Relaxed point defects in Li2ZnSi2Te2Se4 (Fdd2)

Each is one defect in a periodic cell, named by the atoms that it adds and removes. Nearby atoms may have rearranged, and its site needn't be the most stable one. Unless it was free, the lattice is the bulk crystal's, which may come from another functional.

One interstitial Se atom (Li12Se25Si12Te12Zn6, charge -2), loosely relaxed in r2SCAN:
67
Lattice="0 0 -10.6245 0 12.6138 -5.3123 12.6602 0 -5.3123" pbc="T T T"
Li 10.924 10.703 -18.728
Se 10.814 8.451 -17.425
Se 6.304 12.395 -17.39
Li 12.441 4.241 -16.098
Li 8.66 8.371 -16.02
Te 4.249 10.097 -15.219
Te 8.546 2.152 -14.879
Se 4.298 6.243 -14.884
Se 12.603 6.421 -14.874
Se 8.655 10.642 -14.775
Se 12.5 2.098 -14.738
Se 8.507 6.149 -14.727
Se 0.447 10.726 -14.746
Zn 6.335 6.323 -13.591
Li 6.09 1.953 -13.373
Si 10.63 2.144 -13.438
Si 10.461 10.585 -13.386
Li 6.364 10.761 -13.369
Si 2.046 10.995 -13.024
Se 4.133 11.978 -12.792
Se 10.47 0.291 -12.183
Te 2.224 4.348 -12.217
Se 6.153 4.258 -12.212
Te 10.668 4.368 -12.213
Te 2.092 8.539 -12.193
Se 6.479 8.356 -12.141
Te 10.477 8.421 -12.09
Se 10.553 12.399 -12.042
Se 1.09 12.432 -11.531
Zn 8.415 0.056 -10.909
Si 4.348 4.247 -10.819
Li 8.238 4.426 -10.825
Si 8.319 8.358 -10.793
Si 0.005 8.341 -10.745
Li 4.428 8.367 -10.573
Zn 3.369 12.477 -10.567
Se 8.317 2.207 -9.701
Te 4.357 2.076 -9.516
Se 4.218 6.048 -9.487
Se 8.515 6.523 -9.502
Te 8.298 10.57 -9.535
Te 12.578 2.21 -9.343
Se 4.243 10.54 -9.219
Te 0.052 10.305 -9.119
Zn 2.039 6.102 -8.365
Si 6.596 2.146 -8.199
Zn 10.615 6.415 -8.233
Si 6.209 10.555 -8.074
Li 10.037 1.989 -7.874
Li 1.877 1.722 -7.767
Te 6.401 8.177 -7.177
Li 2.827 10.545 -7.095
Te 6.433 4.401 -6.985
Se 10.325 4.34 -6.863
Se 2.353 8.023 -6.925
Se 6.895 0.532 -6.766
Se 1.875 4.143 -6.814
Si 4.288 7.974 -5.711
Zn 12.646 0.062 -5.514
Li 4.046 4.106 -5.498
Si 8.496 4.383 -5.503
Si 0.076 4.323 -5.428
Li 0.504 8.407 -5.233
Se 3.939 1.958 -4.156
Se 0.085 6.153 -4.105
Si 2.134 2.127 -2.78
Se 2.092 0.368 -1.397

One interstitial Se atom (Li12Se25Si12Te12Zn6, charge -1, atomic moments summing to 0.6 μB), loosely relaxed in r2SCAN:
67
Lattice="0 0 -10.6245 0 12.6138 -5.3123 12.6602 0 -5.3123" pbc="T T T"
Li 10.902 10.682 -18.732
Se 10.837 8.432 -17.446
Se 6.307 12.392 -17.374
Li 12.435 4.268 -16.028
Li 8.717 8.354 -15.996
Te 4.184 10.213 -15.118
Te 8.534 2.13 -14.874
Se 4.279 6.291 -14.853
Se 12.611 6.48 -14.833
Se 8.644 10.631 -14.784
Se 0.398 10.661 -14.785
Se 12.504 2.062 -14.738
Se 8.518 6.137 -14.729
Zn 6.352 6.348 -13.598
Si 10.636 2.1 -13.443
Si 10.447 10.588 -13.394
Li 6.077 1.971 -13.333
Li 6.449 10.756 -13.349
Si 2.184 10.81 -13.235
Se 4.139 12.207 -12.706
Se 6.148 4.293 -12.222
Te 10.651 4.344 -12.243
Te 2.2 4.366 -12.211
Te 2.124 8.445 -12.191
Se 10.52 0.262 -12.149
Se 6.496 8.376 -12.143
Te 10.464 8.405 -12.126
Se 10.506 12.397 -12.044
Se 1.238 12.271 -11.649
Zn 8.44 0.051 -10.908
Si 4.341 4.295 -10.836
Li 8.232 4.433 -10.811
Si 0.011 8.371 -10.753
Si 8.331 8.355 -10.783
Li 4.459 8.335 -10.583
Zn 3.391 12.418 -10.432
Se 8.339 2.2 -9.679
Te 4.347 2.107 -9.575
Te 8.299 10.589 -9.554
Se 4.242 6.069 -9.46
Se 8.469 6.537 -9.463
Te 12.622 2.148 -9.415
Te 0.013 10.425 -9.219
Se 4.257 10.489 -9.193
Zn 2.06 6.13 -8.351
Si 6.567 2.166 -8.252
Zn 10.604 6.391 -8.245
Si 6.236 10.558 -8.06
Li 10.145 2.01 -7.916
Li 1.903 1.742 -7.796
Li 2.767 10.58 -7.143
Te 6.449 4.374 -6.973
Te 6.36 8.239 -7.023
Se 2.317 8.075 -6.897
Se 6.778 0.485 -6.829
Se 1.879 4.156 -6.826
Se 10.344 4.335 -6.848
Si 4.208 8.04 -5.637
Zn 12.614 0.03 -5.524
Li 4.036 4.13 -5.479
Si 0.062 4.296 -5.457
Si 8.513 4.363 -5.494
Li 0.384 8.365 -5.284
Se 3.926 1.954 -4.126
Se 0.067 6.12 -4.127
Si 2.116 2.132 -2.758
Se 2.072 0.372 -1.376

One interstitial Te atom (Li12Se24Si12Te13Zn6, charge -2), loosely relaxed in r2SCAN:
67
Lattice="0 0 -10.6245 0 12.6138 -5.3123 12.6602 0 -5.3123" pbc="T T T"
Li 10.868 10.594 -18.522
Se 10.719 8.296 -17.482
Se 6.395 12.318 -17.436
Zn 8.482 12.608 -16.184
Si 12.564 8.257 -16.145
Si 8.778 4.345 -15.965
Li 8.708 8.317 -15.986
Se 4.391 6.557 -14.857
Te 12.646 10.443 -14.853
Te 4.143 10.607 -14.881
Te 8.554 2.12 -14.758
Se 12.627 6.461 -14.787
Se 8.684 10.556 -14.815
Se 12.545 2.004 -14.712
Se 8.703 6.19 -14.664
Se 0.202 10.632 -14.749
Zn 6.503 6.346 -13.622
Si 10.66 2.007 -13.406
Si 2.044 10.562 -13.408
Si 10.503 10.579 -13.432
Li 6.604 10.625 -13.341
Li 5.794 1.99 -13.149
Te 2.066 4.82 -12.843
Se 6.047 4.363 -12.265
Te 2.035 8.279 -12.295
Te 10.475 4.208 -12.168
Se 6.603 8.366 -12.154
Te 10.55 8.371 -12.178
Se 10.407 12.363 -12.064
Se 10.621 0.205 -12.042
Se 2.137 12.211 -11.906
Si 3.962 4.446 -11.244
Te 3.383 1.972 -10.972
Zn 4.359 12.596 -10.9
Li 0.126 4.278 -10.815
Si 12.581 4.378 -10.775
Si 8.421 8.299 -10.779
Li 4.47 8.225 -10.713
Li 7.954 4.243 -10.612
Se 4.191 5.987 -9.563
Se 12.405 6.274 -9.597
Se 4.539 10.504 -9.499
Te 8.511 10.479 -9.479
Se 8.136 1.98 -9.423
Se 8.328 6.484 -9.445
Zn 2.121 6.296 -8.344
Te 4.235 2.519 -8.15
Zn 10.432 6.246 -8.209
Si 6.363 10.515 -8.152
Li 10.325 1.984 -8.058
Li 2.522 10.45 -8.026
Si 6.54 1.903 -7.764
Li 1.531 1.887 -7.422
Se 1.523 12.562 -7.399
Te 6.325 8.324 -6.901
Se 10.556 4.248 -6.769
Se 1.765 4.402 -6.777
Se 2.367 8.29 -6.825
Te 6.691 4.217 -6.673
Se 6.623 0.027 -6.517
Zn 12.604 0.012 -5.6
Li 4.01 4.225 -5.499
Si 4.22 8.375 -5.504
Li 0.304 8.449 -5.38
Se 3.991 2.007 -4.256
Te 0.088 2.192 -4.236
Si 2.268 2.164 -2.688

One interstitial Te atom (Li12Se24Si12Te13Zn6, charge -1, atomic moments summing to 0.5 μB), loosely relaxed in r2SCAN:
67
Lattice="0 0 -10.6245 0 12.6138 -5.3123 12.6602 0 -5.3123" pbc="T T T"
Li 10.882 10.6 -18.529
Se 10.739 8.308 -17.477
Se 6.381 12.309 -17.424
Zn 8.481 12.581 -16.198
Si 12.574 8.275 -16.132
Si 8.719 4.329 -15.987
Li 8.719 8.323 -15.991
Te 12.634 10.475 -14.853
Te 4.153 10.629 -14.895
Te 8.543 2.104 -14.776
Se 12.635 6.48 -14.773
Se 4.353 6.619 -14.798
Se 0.216 10.62 -14.764
Se 8.682 10.557 -14.807
Se 12.547 2.023 -14.683
Se 8.675 6.176 -14.7
Zn 6.5 6.378 -13.631
Si 10.643 2.027 -13.406
Si 2.063 10.523 -13.431
Si 10.502 10.578 -13.428
Li 6.605 10.617 -13.344
Li 5.908 1.984 -13.202
Te 2.039 4.694 -12.818
Se 6.061 4.369 -12.306
Te 2.043 8.255 -12.266
Te 10.481 4.24 -12.185
Te 10.542 8.362 -12.192
Se 10.612 0.219 -12.055
Se 6.602 8.371 -12.144
Se 10.426 12.371 -12.062
Se 2.148 12.153 -11.901
Si 4.014 4.457 -11.252
Te 3.52 2.002 -10.865
Zn 4.373 12.536 -10.903
Li 0.029 4.284 -10.769
Si 12.595 4.408 -10.808
Si 8.425 8.31 -10.778
Li 4.492 8.227 -10.7
Li 7.965 4.276 -10.623
Se 4.207 5.975 -9.569
Se 12.441 6.267 -9.576
Se 8.135 1.983 -9.463
Se 4.543 10.489 -9.483
Te 8.512 10.483 -9.471
Se 8.341 6.498 -9.44
Zn 2.133 6.307 -8.343
Te 4.209 2.4 -8.161
Zn 10.445 6.259 -8.211
Li 10.32 1.973 -8.073
Li 2.497 10.485 -8.054
Si 6.37 10.504 -8.14
Si 6.583 1.887 -7.792
Li 1.42 1.85 -7.294
Te 6.327 8.301 -6.9
Se 10.5 4.242 -6.787
Se 1.801 4.406 -6.781
Se 2.369 8.313 -6.847
Te 6.621 4.208 -6.702
Se 6.634 0.031 -6.524
Zn 12.582 0.044 -5.556
Si 4.217 8.397 -5.519
Li 0.292 8.437 -5.407
Li 3.958 4.324 -5.33
Se 4.019 1.979 -4.258
Te 0.066 2.178 -4.331
Si 2.213 2.121 -2.815
Se 1.554 0.029 -2.035

One interstitial Te atom (Li12Se24Si12Te13Zn6, charge -3, atomic moments summing to 0.5 μB), loosely relaxed in r2SCAN:
67
Lattice="0 0 -10.6245 0 12.6138 -5.3123 12.6602 0 -5.3123" pbc="T T T"
Li 10.872 10.588 -18.547
Se 10.733 8.295 -17.489
Se 6.388 12.298 -17.453
Si 12.603 8.234 -16.176
Si 8.792 4.363 -15.987
Li 8.716 8.333 -16.01
Se 4.367 6.536 -14.872
Te 4.152 10.592 -14.855
Te 8.549 2.132 -14.783
Se 12.624 6.48 -14.762
Se 8.695 10.562 -14.831
Se 12.551 2.003 -14.697
Se 8.686 6.217 -14.69
Se 0.207 10.654 -14.749
Zn 6.485 6.35 -13.645
Si 10.645 2.021 -13.417
Si 2.035 10.565 -13.363
Li 6.611 10.622 -13.361
Si 10.516 10.58 -13.447
Li 5.818 2 -13.121
Te 2.016 4.824 -12.73
Te 2.04 8.183 -12.377
Se 6.055 4.389 -12.272
Te 10.445 4.252 -12.233
Se 6.603 8.367 -12.162
Te 10.571 8.371 -12.181
Se 10.59 0.199 -12.078
Se 10.412 12.377 -12.093
Se 2.153 12.232 -11.875
Si 3.972 4.425 -11.221
Zn 8.469 0.01 -10.88
Te 3.563 1.951 -10.945
Si 12.528 4.367 -10.784
Si 8.429 8.291 -10.796
Li 0.102 4.278 -10.75
Li 4.443 8.195 -10.74
Li 7.983 4.241 -10.646
Se 12.397 6.28 -9.616
Te 0 10.438 -9.574
Se 4.219 5.971 -9.533
Se 8.335 6.48 -9.455
Se 4.543 10.489 -9.52
Te 8.503 10.458 -9.481
Se 8.1 1.99 -9.432
Zn 2.132 6.296 -8.344
Zn 10.447 6.248 -8.215
Si 6.352 10.487 -8.157
Li 10.333 1.996 -8.115
Li 2.508 10.454 -8.059
Te 4.177 2.549 -7.975
Si 6.494 1.927 -7.754
Se 1.508 12.551 -7.393
Li 1.451 1.903 -7.323
Te 6.322 8.3 -6.894
Se 10.585 4.25 -6.774
Se 1.731 4.432 -6.766
Se 2.366 8.305 -6.83
Te 6.696 4.237 -6.664
Se 6.634 0.023 -6.548
Zn 4.384 0.014 -5.592
Zn 12.603 0.02 -5.598
Li 3.994 4.175 -5.503
Si 4.208 8.377 -5.492
Li 0.321 8.471 -5.356
Te 0.042 2.205 -4.3
Se 4.035 1.991 -4.214
Si 2.329 2.116 -2.603

One interstitial Li atom (Li13Se24Si12Te12Zn6, charge +1), relaxed in r2SCAN:
67
Lattice="0 0 -10.6245 0 12.6138 -5.3123 12.6602 0 -5.3123" pbc="T T T"
Li 10.818 10.659 -18.605
Se 6.461 12.446 -17.506
Se 10.752 8.373 -17.447
Si 12.582 8.372 -16.097
Li 12.372 4.363 -15.919
Li 8.723 8.303 -15.919
Te 8.511 2.059 -14.889
Te 12.582 10.605 -14.873
Se 12.45 2.08 -14.76
Se 0.243 10.615 -14.787
Se 8.649 10.592 -14.759
Se 8.46 6.074 -14.721
Se 4.202 6.539 -14.744
Se 12.63 6.589 -14.728
Te 4.24 10.488 -14.718
Zn 6.328 6.309 -13.555
Li 6.136 2.089 -13.377
Si 10.593 2.08 -13.429
Si 2.045 10.603 -13.402
Si 10.5 10.589 -13.418
Li 6.694 10.638 -13.16
Te 2.133 4.289 -12.187
Te 10.575 4.307 -12.202
Te 2.04 8.374 -12.189
Te 10.516 8.359 -12.194
Se 10.596 0.278 -12.076
Se 6.1 4.288 -12.102
Se 6.561 8.328 -12.12
Se 10.506 12.396 -12.07
Se 2.093 12.394 -12.049
Li 4.217 0.018 -11.134
Zn 8.522 0.009 -10.822
Si 4.251 4.334 -10.786
Si 8.402 8.332 -10.78
Li 8.17 4.35 -10.616
Li 4.483 8.334 -10.647
Te 8.397 10.578 -9.574
Se 8.195 2.054 -9.472
Se 4.433 10.617 -9.459
Te 4.2 2.172 -9.415
Se 4.23 6.123 -9.427
Se 8.422 6.559 -9.404
Zn 10.552 6.339 -8.229
Zn 2.1 6.36 -8.246
Si 6.297 10.57 -8.161
Si 6.391 2.07 -8.093
Li 2.302 10.583 -8.065
Li 10.282 2.019 -7.975
Li 1.745 2.026 -7.85
Te 6.394 4.3 -6.882
Te 6.294 8.388 -6.867
Se 1.866 4.339 -6.814
Se 10.344 4.304 -6.822
Se 2.329 8.382 -6.795
Se 6.344 0.277 -6.744
Zn 4.22 0.036 -5.564
Zn 12.584 0.048 -5.512
Si 0.026 4.332 -5.473
Si 8.511 4.297 -5.476
Si 4.174 8.329 -5.474
Li 3.947 4.338 -5.352
Li 0.264 8.312 -5.295
Te 0.041 2.087 -4.269
Se 4.008 2.065 -4.147
Se 0.022 6.096 -4.083
Si 2.141 2.107 -2.856
Se 1.98 0.234 -1.576

One interstitial Zn atom (Li12Se24Si12Te12Zn7, charge +2), loosely relaxed in r2SCAN:
67
Lattice="0 0 -10.6245 0 12.6138 -5.3123 12.6602 0 -5.3123" pbc="T T T"
Li 10.752 10.603 -18.729
Se 10.829 8.387 -17.481
Se 6.315 12.431 -17.448
Li 12.421 4.378 -16.038
Li 8.759 8.317 -15.966
Te 8.59 2.072 -14.979
Te 4.215 10.617 -14.961
Se 12.557 2.08 -14.798
Se 8.717 10.633 -14.831
Se 0.227 10.655 -14.828
Se 8.508 6.097 -14.739
Se 4.233 6.589 -14.744
Zn 6.367 6.337 -13.587
Si 2.105 10.642 -13.57
Si 10.64 2.129 -13.493
Si 10.521 10.634 -13.45
Li 6.134 2.019 -13.39
Li 6.63 10.664 -13.319
Te 2.174 4.349 -12.26
Se 10.457 0.259 -12.225
Se 6.134 4.281 -12.184
Te 10.627 4.322 -12.239
Se 6.58 8.367 -12.179
Te 10.53 8.411 -12.233
Te 2.138 8.504 -12.214
Se 2.254 12.551 -12.237
Se 10.57 12.44 -12.11
Zn 8.375 0.051 -10.864
Si 4.288 4.336 -10.868
Si 0.003 8.366 -10.838
Si 8.411 8.391 -10.832
Li 8.149 4.406 -10.646
Li 4.575 8.322 -10.637
Te 4.276 2.071 -9.639
Te 8.386 10.634 -9.623
Se 8.164 2.102 -9.516
Se 0.035 6.561 -9.495
Se 8.475 6.613 -9.457
Se 4.447 10.612 -9.494
Te 12.656 2.172 -9.433
Se 4.307 6.075 -9.449
Te 0.062 10.506 -9.436
Zn 2.165 6.342 -8.342
Zn 10.617 6.367 -8.311
Si 6.307 10.615 -8.16
Zn 2.004 2.123 -8.145
Si 6.371 2.107 -8.11
Li 10.13 2.048 -7.923
Li 2.507 10.637 -7.875
Te 6.4 4.345 -6.913
Se 10.361 4.348 -6.882
Te 6.33 8.387 -6.929
Se 6.399 0.3 -6.777
Se 1.936 4.246 -6.848
Se 2.372 8.309 -6.85
Li 0.011 0.032 -5.828
Zn 4.343 0.053 -5.505
Si 0.055 4.31 -5.502
Si 8.538 4.344 -5.517
Si 4.219 8.344 -5.516
Li 0.3 8.353 -5.385
Li 4.029 4.386 -5.33
Se 4.004 2.103 -4.202
Se 0.1 6.12 -4.18
Si 2.202 2.102 -2.824
Se 2.179 0.309 -1.476
Zn 0.048 0.035 -0.345

One interstitial Zn atom (Li12Se24Si12Te12Zn7, charge +1, atomic moments summing to 0.5 μB), relaxed in r2SCAN:
67
Lattice="0 0 -10.6245 0 12.6138 -5.3123 12.6602 0 -5.3123" pbc="T T T"
Li 10.802 10.574 -18.715
Se 10.819 8.338 -17.468
Se 6.328 12.435 -17.461
Li 12.449 4.402 -16.018
Li 8.743 8.32 -15.99
Te 8.591 2.065 -14.967
Te 4.174 10.607 -14.877
Se 12.566 2.091 -14.833
Se 8.508 6.092 -14.751
Se 4.257 6.586 -14.797
Se 0.236 10.641 -14.812
Se 8.718 10.627 -14.834
Se 12.625 6.541 -14.7
Zn 6.366 6.363 -13.593
Si 10.67 2.119 -13.512
Si 10.548 10.623 -13.477
Si 2.061 10.56 -13.396
Li 6.162 2.058 -13.339
Li 6.606 10.662 -13.345
Te 2.169 4.407 -12.273
Te 2.102 8.099 -12.28
Se 10.504 0.259 -12.225
Se 6.129 4.333 -12.164
Te 10.617 4.304 -12.24
Se 6.558 8.381 -12.169
Te 10.52 8.407 -12.233
Se 10.605 12.433 -12.138
Zn 8.399 0.037 -10.89
Si 0.042 8.237 -10.87
Si 4.274 4.37 -10.849
Si 8.4 8.395 -10.834
Li 8.16 4.392 -10.654
Li 4.477 8.32 -10.673
Te 4.244 2.103 -9.638
Te 8.405 10.627 -9.61
Se 8.174 2.093 -9.53
Se 8.47 6.602 -9.475
Te 0.079 10.429 -9.49
Se 4.436 10.659 -9.546
Se 4.306 6.088 -9.402
Zn 2.144 6.397 -8.343
Zn 10.599 6.358 -8.303
Si 6.289 10.634 -8.198
Si 6.365 2.108 -8.138
Zn 1.99 2.214 -8.117
Li 10.179 2.045 -7.963
Li 2.487 10.641 -7.93
Se 2.245 0.099 -6.956
Te 6.307 8.418 -6.951
Te 6.411 4.337 -6.918
Se 10.375 4.329 -6.871
Se 6.376 0.308 -6.808
Se 1.937 4.324 -6.839
Se 2.359 8.354 -6.835
Li 0.061 0.042 -5.792
Zn 4.278 0.137 -5.558
Zn 0.081 12.596 -5.642
Si 0.054 4.316 -5.509
Si 8.544 4.328 -5.518
Si 4.211 8.404 -5.501
Li 0.296 8.375 -5.354
Li 4.024 4.368 -5.338
Se 0.078 6.113 -4.182
Se 4.061 2.132 -4.147
Te 0.029 2.195 -4.09
Si 2.248 2.119 -2.781
Se 2.198 0.285 -1.488

One interstitial Si atom (Li12Se24Si13Te12Zn6, charge +4), relaxed in r2SCAN:
67
Lattice="0 0 -10.6245 0 12.6138 -5.3123 12.6602 0 -5.3123" pbc="T T T"
Li 10.761 10.605 -18.574
Se 10.78 8.338 -17.453
Se 6.231 12.459 -17.406
Si 12.6 8.355 -16.103
Li 12.299 4.35 -15.905
Li 8.808 8.254 -15.895
Te 8.531 2.008 -14.891
Te 12.569 10.598 -14.892
Se 0.222 10.495 -14.777
Se 12.441 2.051 -14.734
Se 8.508 6.024 -14.716
Se 12.606 6.575 -14.727
Se 4.228 6.69 -14.703
Te 4.23 10.51 -14.733
Se 8.656 10.563 -14.74
Zn 6.404 6.373 -13.586
Li 6.19 2.15 -13.428
Si 10.575 2.074 -13.397
Si 10.524 10.546 -13.399
Si 1.959 10.591 -13.34
Li 6.845 10.626 -13.042
Te 2.102 4.259 -12.234
Se 6.134 4.302 -12.166
Te 2.09 8.339 -12.189
Se 10.554 0.239 -12.076
Te 10.616 4.274 -12.139
Se 6.523 8.327 -12.077
Te 10.486 8.354 -12.132
Se 10.541 12.388 -12.088
Se 2.07 12.385 -12.03
Si 4.218 0 -10.945
Si 4.256 4.332 -10.944
Si 8.365 8.368 -10.732
Zn 8.663 0.054 -10.605
Li 8.166 4.45 -10.616
Li 4.495 8.196 -10.565
Zn 12.42 12.563 -10.604
Se 8.212 2.125 -9.467
Se 4.34 10.564 -9.525
Te 8.32 10.668 -9.538
Te 4.209 2.111 -9.414
Se 4.225 5.918 -9.378
Se 8.405 6.61 -9.345
Zn 2.048 6.24 -8.271
Zn 10.554 6.305 -8.219
Si 6.16 10.51 -8.217
Li 2.251 10.46 -8.123
Si 6.479 2.032 -8.029
Li 10.338 2.015 -7.967
Li 1.599 1.996 -7.734
Te 6.345 4.283 -6.87
Se 2.299 8.31 -6.852
Te 6.332 8.361 -6.92
Se 1.924 4.286 -6.762
Se 10.321 4.27 -6.828
Se 6.379 0.242 -6.715
Zn 4.224 0.001 -5.597
Si 4.18 8.279 -5.637
Si 8.502 4.248 -5.477
Si 0.077 4.24 -5.423
Li 0.273 8.16 -5.287
Li 3.945 4.41 -5.244
Te 0.123 1.937 -4.238
Se 4.101 2.044 -4.203
Se 0.046 5.99 -4.022
Si 2.275 2.104 -2.905
Se 2.204 0.156 -1.478

One interstitial Si atom (Li12Se24Si13Te12Zn6, charge +3, atomic moments summing to 0.6 μB), relaxed in r2SCAN:
67
Lattice="0 0 -10.6245 0 12.6138 -5.3123 12.6602 0 -5.3123" pbc="T T T"
Li 10.797 10.616 -18.581
Se 6.479 12.415 -17.466
Se 10.77 8.34 -17.447
Si 12.596 8.358 -16.1
Zn 8.619 12.612 -16.012
Li 12.323 4.351 -15.898
Li 8.78 8.252 -15.891
Te 8.526 2.009 -14.891
Te 12.578 10.597 -14.887
Se 0.236 10.552 -14.779
Se 12.439 2.062 -14.737
Se 8.482 6.022 -14.711
Se 4.214 6.635 -14.715
Se 12.622 6.579 -14.725
Te 4.246 10.506 -14.699
Se 8.662 10.547 -14.738
Zn 6.366 6.323 -13.566
Li 6.183 2.101 -13.403
Si 10.579 2.072 -13.403
Si 10.524 10.541 -13.403
Si 1.986 10.598 -13.352
Li 6.836 10.625 -13.043
Te 2.095 4.274 -12.203
Te 10.585 4.292 -12.167
Te 2.082 8.347 -12.187
Te 10.515 8.327 -12.164
Se 10.596 0.251 -12.069
Se 6.113 4.269 -12.131
Se 6.543 8.305 -12.091
Se 10.502 12.368 -12.073
Se 2.086 12.378 -12.009
Si 4.22 0.011 -11.067
Si 4.243 4.312 -10.879
Si 8.396 8.324 -10.76
Li 8.167 4.386 -10.604
Li 4.493 8.252 -10.588
Te 8.388 10.605 -9.574
Se 8.201 2.065 -9.47
Se 4.403 10.582 -9.452
Te 4.19 2.129 -9.367
Se 4.227 5.982 -9.393
Se 8.414 6.572 -9.365
Zn 2.071 6.287 -8.253
Zn 10.554 6.307 -8.219
Si 6.274 10.503 -8.193
Li 2.264 10.511 -8.1
Si 6.456 2.027 -8.04
Li 10.299 1.999 -7.961
Li 1.602 1.992 -7.728
Te 6.358 4.274 -6.87
Te 6.34 8.343 -6.889
Se 1.901 4.307 -6.774
Se 10.33 4.27 -6.822
Se 2.319 8.345 -6.822
Se 6.359 0.245 -6.703
Si 4.191 8.303 -5.576
Zn 4.224 0.002 -5.548
Si 8.506 4.25 -5.473
Zn 12.475 0 -5.391
Si 0.045 4.283 -5.446
Li 3.948 4.36 -5.271
Li 0.272 8.223 -5.281
Te 0.056 2.001 -4.263
Se 4.044 2.029 -4.129
Se 0.038 6.03 -4.042
Si 2.168 2.109 -2.879
Se 1.962 0.193 -1.534

Se in place of one Li atom (Li11Se25Si12Te12Zn6, charge +1), loosely relaxed in r2SCAN:
66
Lattice="0 0 -10.6245 0 12.6138 -5.3123 12.6602 0 -5.3123" pbc="T T T"
Li 10.781 10.638 -18.591
Se 10.762 8.359 -17.419
Se 6.322 12.369 -17.364
Zn 8.432 12.608 -16.153
Si 12.611 8.372 -16.097
Li 12.46 4.42 -15.971
Li 8.7 8.294 -15.91
Te 8.424 2.012 -14.876
Te 4.195 10.552 -14.87
Se 12.272 2.045 -14.787
Se 4.216 6.526 -14.763
Se 0.219 10.545 -14.762
Te 12.609 10.583 -14.83
Se 8.482 6.055 -14.698
Se 12.638 6.584 -14.722
Se 8.656 10.581 -14.738
Zn 6.338 6.313 -13.545
Si 2.095 10.48 -13.469
Si 10.503 10.556 -13.412
Si 10.422 2.052 -13.339
Li 6.013 1.988 -13.234
Li 6.602 10.626 -13.231
Te 2.201 4.277 -12.168
Te 10.54 4.301 -12.168
Te 2.076 8.294 -12.183
Te 10.507 8.333 -12.181
Se 6.155 4.29 -12.134
Se 6.556 8.328 -12.106
Se 10.571 0.252 -12.027
Se 2.074 12.197 -11.989
Se 10.569 12.357 -12.036
Si 4.334 4.228 -10.772
Si 8.398 8.336 -10.763
Si 12.597 4.252 -10.676
Li 8.155 4.311 -10.577
Li 4.526 8.295 -10.583
Te 4.388 2.023 -9.552
Se 4.453 10.611 -9.47
Te 8.395 10.572 -9.543
Se 8.335 2.028 -9.436
Se 4.304 6.033 -9.396
Se 8.437 6.545 -9.4
Zn 2.161 6.455 -8.393
Si 6.458 2.052 -8.154
Zn 10.541 6.315 -8.179
Si 6.294 10.587 -8.116
Li 2.403 10.635 -7.967
Li 10.314 1.989 -7.895
Se 1.268 2.049 -7.716
Te 6.429 4.281 -6.915
Te 6.299 8.345 -6.903
Se 6.379 0.268 -6.767
Se 10.359 4.27 -6.759
Se 1.76 4.376 -6.818
Se 2.325 8.332 -6.805
Zn 0.094 12.44 -5.689
Zn 4.269 0.037 -5.582
Si 4.194 8.325 -5.488
Li 4.022 4.294 -5.393
Si 8.494 4.276 -5.445
Li 0.253 8.252 -5.313
Se 3.982 2.054 -4.169
Te 0.032 2.016 -4.148
Se 0.024 6.05 -4.037
Si 2.17 2.063 -2.784
Se 2.215 0.263 -1.413

Se in place of one Li atom (Li11Se25Si12Te12Zn6, charge +3), relaxed in r2SCAN:
66
Lattice="0 0 -10.6245 0 12.6138 -5.3123 12.6602 0 -5.3123" pbc="T T T"
Li 10.792 10.675 -18.604
Se 10.743 8.4 -17.423
Se 6.336 12.394 -17.408
Si 12.603 8.427 -16.13
Zn 8.395 12.562 -16.113
Li 12.411 4.425 -15.895
Li 8.733 8.262 -15.846
Te 8.592 1.943 -14.9
Te 4.232 10.54 -14.898
Se 0.212 10.538 -14.806
Te 12.65 10.617 -14.802
Se 8.469 5.979 -14.662
Se 4.198 6.538 -14.717
Se 12.621 6.657 -14.731
Se 8.655 10.571 -14.704
Se 12.452 2.012 -14.591
Si 2.102 10.433 -13.553
Zn 6.314 6.26 -13.535
Li 6.024 1.949 -13.398
Si 10.523 10.588 -13.409
Si 10.479 2.074 -13.226
Li 6.606 10.605 -13.185
Te 2.088 4.309 -12.218
Te 2.078 8.305 -12.193
Te 10.519 8.355 -12.176
Se 6.043 4.181 -12.115
Te 10.497 4.356 -12.142
Se 6.569 8.278 -12.11
Se 2.087 12.153 -12.054
Se 10.568 12.403 -12.045
Se 10.553 0.255 -11.936
Si 4.191 4.258 -10.807
Si 8.406 8.344 -10.766
Zn 4.233 12.579 -10.827
Si 12.596 4.332 -10.718
Li 4.552 8.271 -10.586
Li 8.024 4.344 -10.53
Te 8.387 10.598 -9.571
Te 4.245 1.979 -9.542
Se 8.115 2.023 -9.463
Se 4.284 5.999 -9.379
Se 8.448 6.561 -9.385
Se 4.417 10.563 -9.434
Zn 2.143 6.54 -8.428
Zn 10.55 6.342 -8.168
Si 6.288 10.575 -8.127
Li 10.194 1.974 -7.974
Si 6.363 2.053 -8.03
Li 2.425 10.655 -7.879
Se 1.587 2.031 -7.625
Te 6.399 4.294 -6.855
Te 6.335 8.337 -6.893
Se 10.37 4.26 -6.783
Se 1.778 4.508 -6.825
Se 2.344 8.34 -6.787
Se 6.345 0.258 -6.685
Zn 0.09 12.442 -5.701
Si 4.223 8.301 -5.491
Si 8.523 4.23 -5.444
Li 3.966 4.353 -5.34
Li 0.258 8.253 -5.319
Te 0.01 2.03 -4.304
Se 3.924 2.059 -4.23
Se 0.043 6.067 -4.011
Si 2.124 2.079 -2.841
Se 2.203 0.329 -1.416
